Relaxed structures from a DFT study of interstitial F in a stack of amorphous SiO2 between Ru(0001) electrodes with 1.1 more O per nm²

They can include metastable forms and reference structures, such as a clean host or a free molecule. Learned potentials proposed many of the starting structures, and made any amorphous part.

A periodic cell (FO74Ru75Si36), relaxed in r2SCAN:
186
Lattice="9.7515 0 0 0.3751 9.7442 0 0.5397 -0.2174 29.5115" pbc="T T T"
Ru 9.447 0.488 0.043
Ru 7.557 2.497 0.028
Ru 3.083 3.809 0.016
Ru 5.704 4.438 0.03
Ru 1.242 5.743 0.033
Ru 3.776 6.327 0.006
Ru 6.457 6.995 0.042
Ru 4.581 8.916 0.04
Ru 9.086 7.682 0.052
Ru 1.943 8.359 0.076
Ru 7.206 9.598 0.054
Ru 6.438 1.404 2.046
Ru 1.94 2.7 2.037
Ru 4.566 3.339 2.049
Ru 1.188 0.112 2.088
Ru 3.812 0.752 2.051
Ru 9.076 2.043 2.076
Ru 7.191 3.998 2.068
Ru 9.819 4.638 2.075
Ru 2.697 5.287 2.098
Ru 5.324 5.944 2.063
Ru 7.933 6.595 2.075
Ru 0.785 7.222 2.114
Ru 3.459 7.881 2.102
Ru 6.082 8.536 2.092
Ru 8.706 9.19 2.09
Ru 9.452 0.542 4.219
Ru 2.336 1.192 4.212
Ru 4.958 1.832 4.205
Ru 7.576 2.481 4.224
Ru 0.454 3.134 4.227
Ru 3.079 3.777 4.221
Ru 5.702 4.43 4.22
Ru 8.335 5.079 4.219
Ru 1.199 5.717 4.228
Ru 3.841 6.376 4.226
Ru 6.45 7.02 4.234
Ru 9.083 7.676 4.24
Ru 1.95 8.327 4.223
Ru 4.581 8.985 4.217
Ru 7.2 9.635 4.224
Ru 1.204 0.099 6.373
Ru 3.829 0.747 6.361
Ru 6.453 1.401 6.386
Ru 9.084 2.049 6.369
Ru 1.95 2.696 6.366
Ru 4.579 3.346 6.378
Ru 7.197 3.999 6.367
Ru 9.821 4.64 6.388
Ru 2.708 5.286 6.368
Ru 5.32 5.939 6.392
Ru 7.956 6.575 6.359
Ru 0.839 7.249 6.351
Ru 3.454 7.907 6.354
Ru 6.067 8.544 6.362
Ru 8.715 9.203 6.356
Ru 9.468 0.574 8.414
Ru 2.34 1.199 8.423
Ru 4.947 1.846 8.419
Ru 7.565 2.456 8.419
Ru 0.479 3.108 8.421
Ru 3.074 3.739 8.418
Ru 5.686 4.397 8.425
Ru 8.307 5.045 8.445
Ru 1.256 5.738 8.416
Ru 3.804 6.389 8.42
Ru 6.494 7.075 8.416
Ru 9.036 7.712 8.389
Ru 1.967 8.329 8.423
Ru 4.568 9.004 8.415
Ru 7.22 9.649 8.422
F 2.337 6.809 10.077
O 7.795 7.798 10.075
O 8.098 5.167 10.415
Si 8.078 6.591 11.165
O 9.527 6.849 11.873
O 6.843 6.659 12.21
O 5.511 8.918 12.628
O 2.691 0.554 12.868
O 4.29 6.526 13.001
Si 5.69 7.344 13.086
O 1.817 5.613 13.16
Si 0.709 6.819 13.181
O 1.525 8.199 13.385
Si 4.203 0.21 13.457
O 4.956 1.581 13.89
Si 3.294 5.577 13.864
O 4.034 4.13 13.998
Si 2.387 9.351 14.063
O 9.423 6.772 14.43
O 6.185 7.295 14.612
O 0.416 2.724 14.732
O 7.969 4.449 14.749
O 3.9 9.019 14.659
Si 4.376 2.786 14.843
O 1.19 0.356 15.238
O 2.987 2.255 15.443
O 2.977 6.135 15.36
Si 8.693 5.799 15.458
Si 9.04 3.516 15.563
Si 1.459 1.895 15.68
O 5.396 3.015 16.086
O 9.769 4.851 16.238
Si 6.277 7.233 16.205
O 7.721 6.557 16.484
O 8.496 2.524 16.751
Si 3.457 6.528 16.836
O 6.274 8.727 16.8
O 5.084 6.353 16.872
O 1.192 2.299 17.239
O 3.124 8.075 17.203
Si 5.627 2.728 17.673
O 6.301 1.278 17.963
Si 9.541 2.58 18.035
O 2.686 5.672 17.995
Si 6.201 9.508 18.206
O 4.183 2.822 18.402
O 6.583 3.823 18.354
O 4.309 -0.137 18.744
O 9.198 4.01 18.741
Si 3.406 8.646 18.695
O 2.138 9.51 19.123
O 9.581 1.505 19.248
Si 7.723 4.438 19.299
O 7.404 6.018 19.319
O 7.048 8.69 19.303
Si 2.818 5.98 19.604
O 3.706 7.355 19.661
Si 3.639 3.058 19.9
Si 1.194 0.994 19.991
O 2.256 2.227 20.105
Si 7.549 7.407 20.126
O 3.432 4.633 20.218
O 9.115 7.627 20.385
O 1.542 6.329 20.518
O 7.705 3.839 20.808
O 4.8 2.649 20.967
O 0.838 0.372 21.423
Si 10.057 6.823 21.416
O 6.788 7.225 21.551
O 9.37 5.496 22.046
Si 8.487 4.147 22.182
O 3.601 1.024 22.479
Si 4.666 2.242 22.515
O 10.28 7.87 22.633
O 9.41 2.901 22.686
Si 1.286 9.298 22.806
Si 6.702 7.863 23.031
O 7.76 9.122 23.09
O 5.996 1.619 23.179
O 5.228 8.486 23.229
O 7.348 4.343 23.303
O 2.706 8.717 23.298
O 4.154 3.486 23.427
Si 4.052 9.529 23.514
O 0.545 0.693 23.919
Si 6.949 0.633 24.034
Si 9.517 2.105 24.108
O 6.942 6.75 24.188
O 8.067 1.616 24.627
Si 7.064 5.192 24.639
Si 4.203 4.115 24.92
O 3.791 0.512 24.957
O 3.258 5.401 25.086
O 10.111 3.116 25.233
O 6.282 -0.166 25.261
O 5.705 4.587 25.287
O 8.238 4.972 25.718
O 3.63 2.98 25.965
Si 9.636 4.332 26.241
O 0.94 5.569 26.21
Si 3.814 1.423 26.279
O 2.715 7.666 26.309
Si 2.482 6.039 26.366
Si 6.337 9.544 26.83
O 5.265 1.297 27.079
O 2.721 0.605 27.199
O 5.049 8.558 27.23
Si 3.336 8.657 27.469
O 7.685 9.207 27.579
O 9.478 3.738 27.749
O 3.052 5.455 27.785
Ru 2.812 0.969 29.504
Ru 5.459 1.641 29.484
Ru 0.934 2.937 29.503
Ru 8.866 4.835 29.502
